Relaxed structures from a DFT study of these cases:
- the reaction Zr* + F* + CH4(g) → Zr(CH3)* + HF(g) at a top Zr atom (originally bonded to already come out onto the surface, 6.4 Å from its site, and has 6 F) on fluorinated monoclinic ZrO2(-111), with 18.0 F per nm²
- the reaction Zr(CH3)* + 3 F* → Zr vacancy + ZrF3(CH3)(g) at a top Zr atom (originally bonded to already come out onto the surface, 6.4 Å from its site, and has 6 F) on fluorinated monoclinic ZrO2(-111), with 18.0 F per nm²
- the reaction Zr* + 4 F* → Zr vacancy + ZrF4(g) at a top Zr atom (originally bonded to already come out onto the surface, 6.4 Å from its site, and has 6 F) on fluorinated monoclinic ZrO2(-111), with 18.0 F per nm²
- the reaction Zr* + 4 F* + CH4(g) → Zr vacancy + ZrF3(CH3)(g) + HF(g) at a top Zr atom (originally bonded to already come out onto the surface, 6.4 Å from its site, and has 6 F) on fluorinated monoclinic ZrO2(-111), with 18.0 F per nm²
- a top Zr atom (originally bonded to already come out onto the surface, 6.4 Å from its site, and has 6 F) carrying 1 CH3 (the surface has 1 F fewer) on fluorinated monoclinic ZrO2(-111), with 18.0 F per nm²

They can include metastable forms and reference structures, such as a clean host or a free molecule. Learned potentials proposed many of the starting structures, and made any amorphous part.

A slab (CF47H3O48Zr36), relaxed in r2SCAN+rVV10 with the first 48 atoms held:
135
Lattice="11.9703 0 0 -4.9808 11.1149 0 0 0 30" pbc="T T F"
F 9.416 1.998 6.005
F 3.769 5.708 6.004
F -1.879 9.416 6
F 6.556 1.361 6.582
F 0.907 5.067 6.582
F 7.224 8.771 6.582
F 2.499 2.951 6.812
F 8.819 6.657 6.812
F 3.168 10.36 6.813
F -0.054 2.424 6.918
F 6.268 6.127 6.92
F 0.618 9.832 6.919
F 1.662 0.015 7.116
F 7.983 3.722 7.116
F 2.332 7.427 7.116
F 10.669 0.321 7.457
F 5.018 4.027 7.457
F -0.633 7.733 7.457
Zr 9.733 2.516 7.792
Zr 4.082 6.221 7.793
Zr -1.568 9.925 7.79
O 4.276 0.652 7.855
O -1.375 4.358 7.854
O 4.945 8.062 7.856
Zr 6.382 0.217 8.083
Zr 0.73 3.923 8.081
Zr 7.05 7.628 8.082
Zr 3.832 2.529 8.253
Zr -1.818 6.235 8.253
Zr 4.502 9.94 8.254
F 8.421 0.907 8.529
F 2.77 4.612 8.528
F -2.88 8.319 8.529
Zr 0.496 0.382 8.725
Zr 6.815 4.087 8.724
Zr 1.165 7.793 8.724
F 1.828 2.098 8.913
F 8.149 5.802 8.914
F 2.499 9.507 8.915
O 5.924 2.207 8.965
O 0.273 5.912 8.964
O 6.593 9.617 8.966
O -0.662 2.122 9.224
O 5.658 5.827 9.225
O 0.008 9.533 9.225
O 8.57 3.279 9.473
O 2.92 6.984 9.473
O -2.73 10.69 9.473
O 3.83 2.951 10.209
O -1.812 6.647 10.203
O 4.529 10.39 10.198
O 6.651 0.237 10.5
O 0.984 3.904 10.508
O 7.34 7.649 10.529
O 0.227 0.295 10.833
O 6.549 4 10.832
O 0.887 7.716 10.835
Zr 5.548 2.02 11.092
Zr -0.086 5.721 11.133
Zr 6.22 9.422 11.133
O 4.251 0.472 11.328
Zr -0.273 2.341 11.298
Zr 6.026 6.063 11.329
O 4.929 7.862 11.272
O -1.385 4.143 11.385
Zr 0.382 9.772 11.35
Zr 2.951 7.224 11.537
Zr -2.686 10.979 11.545
O 9.726 1.74 11.615
Zr 8.614 3.563 11.556
O 4.071 5.424 11.551
O -1.58 9.15 11.577
Zr 8.433 0.155 11.749
Zr 2.739 3.882 11.804
Zr -2.868 7.566 11.768
O 2.452 9.33 12.03
O 1.767 1.901 12.106
O 8.079 5.618 12.074
O 1.678 5.666 12.245
O 7.281 1.954 12.326
O -3.973 9.384 12.368
O 4.54 2.994 12.693
O -1.16 6.636 12.681
O 5.164 10.318 12.684
F -0.253 2.506 13.398
O 5.973 6.269 13.423
O 0.465 10.081 13.428
O 3.428 7.545 13.601
O 8.724 3.705 13.685
O -2.263 11.082 13.677
O 8.116 0.049 13.939
O -3.249 7.402 13.918
O 2.384 3.719 13.975
F 0.894 7.486 14.099
Zr 2.211 9.203 14.132
Zr 7.726 5.451 14.196
O 0.221 0.042 14.334
Zr 1.477 1.688 14.329
F 0.01 5.039 14.332
Zr 7.742 2.11 14.528
F 6.246 8.753 14.479
F 5.637 1.367 14.594
Zr 4.525 3.38 14.6
Zr -3.526 9.434 14.575
Zr -1.177 6.883 14.661
Zr 5.265 10.805 14.659
O 6.475 3.793 14.758
F 9.804 1.634 14.991
Zr 1.853 5.518 15.133
Zr 4.853 7.102 15.055
O -1.485 8.841 15.054
O 4.04 5.248 15.174
Zr -0.665 10.731 15.184
F 3.385 1.847 15.407
F 3.965 9.279 15.362
F 9.439 5.586 15.512
F 6.708 6.247 15.802
F 1.15 9.68 15.799
F 0.678 2.3 15.93
F 2.741 7.213 15.957
F -2.718 10.828 15.994
F 0.157 6.534 16.199
F 7.599 1.804 16.403
F 7.877 8.708 16.373
F 5.844 10.448 16.579
F 1.893 4.519 16.706
F 4.69 0.246 16.932
F 5.216 7.824 16.928
Zr 6.583 9.024 18.197
H 8.248 6.735 18.338
F -4.079 10.266 18.772
C 7.423 7.121 18.944
H 6.654 6.344 19.004
F 5.145 9.316 19.391
H 7.805 7.289 19.958
